Relaxed surfaces of RbAg2AsS4 (I-42m)

Miller indices refer to the conventional cell with roughly a = 6.8 Å, c = 8.2 Å. A slab's termination, or an adsorbate's site, needn't be the most stable one. Unless it was free, the lattice is the bulk crystal's, which may come from another functional.

A (100) slab (8 Ag, 4 As, 4 Rb and 16 S atoms), relaxed in r2SCAN+rVV10 with the first 12 atoms held:
32
Lattice="6.7537 0 0 0 8.3394 0 0 0 28.5655" pbc="T T F"
As 3.377 0 12.594
Ag 0 2.085 12.594
Rb 3.377 4.17 12.594
Ag 0 6.255 12.594
S 2.109 1.241 13.862
S 4.644 7.099 13.862
S 5.486 2.929 14.704
S 1.267 5.41 14.704
Rb 0 0 15.971
Ag 3.377 2.085 15.971
As 0 4.17 15.971
Ag 3.377 6.255 15.971
S 5.375 3.042 7.869
S 1.379 5.298 7.869
Rb 0 0 8.894
As 0 4.17 9.09
Ag 3.538 2.712 9.498
Ag 3.216 5.627 9.498
S 1.219 2.84 10.393
S 5.535 5.5 10.393
S 4.699 1.185 11.316
S 2.055 7.154 11.316
S 1.322 2.985 17.25
S 5.432 5.355 17.25
S 4.595 1.33 18.173
S 2.158 7.01 18.173
Ag 0.161 1.458 19.067
Ag 6.593 6.882 19.067
As 3.377 0 19.476
Rb 3.377 4.17 19.671
S 1.998 1.128 20.696
S 4.756 7.211 20.696

A (001) slab (6 Ag, 3 As, 3 Rb and 12 S atoms), relaxed in r2SCAN+rVV10:
24
Lattice="6.7537 0 0 0 6.7537 0 0 0 28.4091" pbc="T T F"
S 2.058 2.194 8.73
S 4.695 4.56 8.73
Ag 0 3.377 8.963
Rb 0 0 10.019
As 3.377 3.377 9.982
S 4.613 2.09 11.261
S 2.141 4.663 11.261
Ag 0 3.377 12.019
Ag 3.377 0 12.172
S 1.261 1.269 12.959
S 5.493 5.484 12.959
As 0 0 14.205
Rb 3.377 3.377 14.205
S 5.493 1.269 15.45
S 1.261 5.484 15.45
Ag 3.377 0 16.237
Ag 0 3.377 16.39
S 2.141 2.09 17.148
S 4.613 4.663 17.148
Rb 0 0 18.39
As 3.377 3.377 18.427
Ag 0 3.377 19.446
S 4.695 2.194 19.679
S 2.058 4.56 19.679

A (101) slab (12 Ag, 6 As, 6 Rb and 24 S atoms), relaxed in r2SCAN+rVV10 with the first 22 atoms held:
48
Lattice="6.7537 0 0 0 10.7312 0 0 0 31.6453" pbc="T T F"
S 5.486 3.407 12.34
S 2.109 8.772 12.34
Rb 3.377 1.115 13.198
Rb 0 6.481 13.198
S 2.109 4.189 14.057
S 5.486 9.555 14.057
Ag 0 2.735 14.511
Ag 3.377 8.101 14.511
S 1.267 0.752 15.618
S 4.644 6.117 15.618
As 3.377 4.355 15.823
As 0 9.721 15.823
S 4.644 2.594 16.027
S 1.267 7.959 16.027
Ag 3.377 0.61 17.135
Ag 0 5.976 17.135
S 2.109 4.522 17.588
S 5.486 9.887 17.588
Rb 0 2.23 18.447
Rb 3.377 7.596 18.447
S 5.486 5.304 19.305
S 2.109 10.67 19.305
Rb 6.706 0.293 7.955
S 5.38 3.259 8.816
S 1.98 8.589 8.814
Ag 3.433 2.281 9.904
Ag 0.11 7.375 9.865
S 1.313 5.025 10.274
S 4.614 10.412 10.347
As 6.722 3.338 10.524
As 3.333 8.646 10.513
S 4.591 6.861 10.624
S 1.234 1.535 10.669
Ag 3.364 4.726 11.747
Ag 6.698 9.94 11.71
Ag 3.321 4.136 19.935
Ag 6.74 9.351 19.899
S 4.611 1.811 20.977
S 1.214 7.216 21.021
As 3.345 0.007 21.121
As 6.71 5.43 21.132
S 1.238 3.664 21.299
S 4.69 9.051 21.372
Ag 0.056 1.064 21.741
Ag 3.487 6.701 21.78
S 2.003 0.086 22.829
S 5.357 5.488 22.832
Rb 3.329 3.052 23.69

A (301) slab (10 Ag, 5 As, 5 Rb and 20 S atoms), relaxed in r2SCAN+rVV10 with the first 15 atoms held:
40
Lattice="6.7537 0 0 3.3769 12.9569 0 0 0 27.6877" pbc="T T F"
Ag 3.377 12.329 12.214
S 2.109 4.544 12.297
S 8.021 8.789 12.571
Rb 3.377 1.385 12.757
S 4.644 6.939 12.944
S 5.486 11.184 13.217
Ag 6.754 3.398 13.3
As 3.377 5.411 13.844
Ag 6.754 7.424 14.387
S 8.863 12.595 14.47
S 4.644 3.883 14.744
Rb 3.377 9.436 14.931
S 1.267 2.033 15.117
S 2.109 6.278 15.391
Ag 6.754 11.449 15.474
S 5.429 1.511 7.853
Rb 3.438 11.441 8.304
S 1.394 3.743 8.447
As 6.775 2.337 9.345
Ag 3.561 0.86 9.353
Ag 3.216 3.656 10.143
S 5.426 9.48 10.098
S 1.254 0.742 10.292
Rb 6.791 6.322 10.488
S 8.045 11.813 10.712
S 5.534 3.23 10.941
Ag 3.529 8.862 11.58
As 6.735 10.328 11.652
As 6.744 0.486 16.068
Ag 3.451 1.681 16.19
S 5.52 7.556 16.651
S 4.731 12.018 16.961
S 7.952 10.109 17.336
Rb 6.775 4.471 17.372
S 5.415 1.283 17.566
Ag 3.267 7.31 17.691
As 6.718 8.518 18.273
Ag 3.497 10.135 18.306
S 8.077 7.086 19.161
S 5.291 9.192 19.718
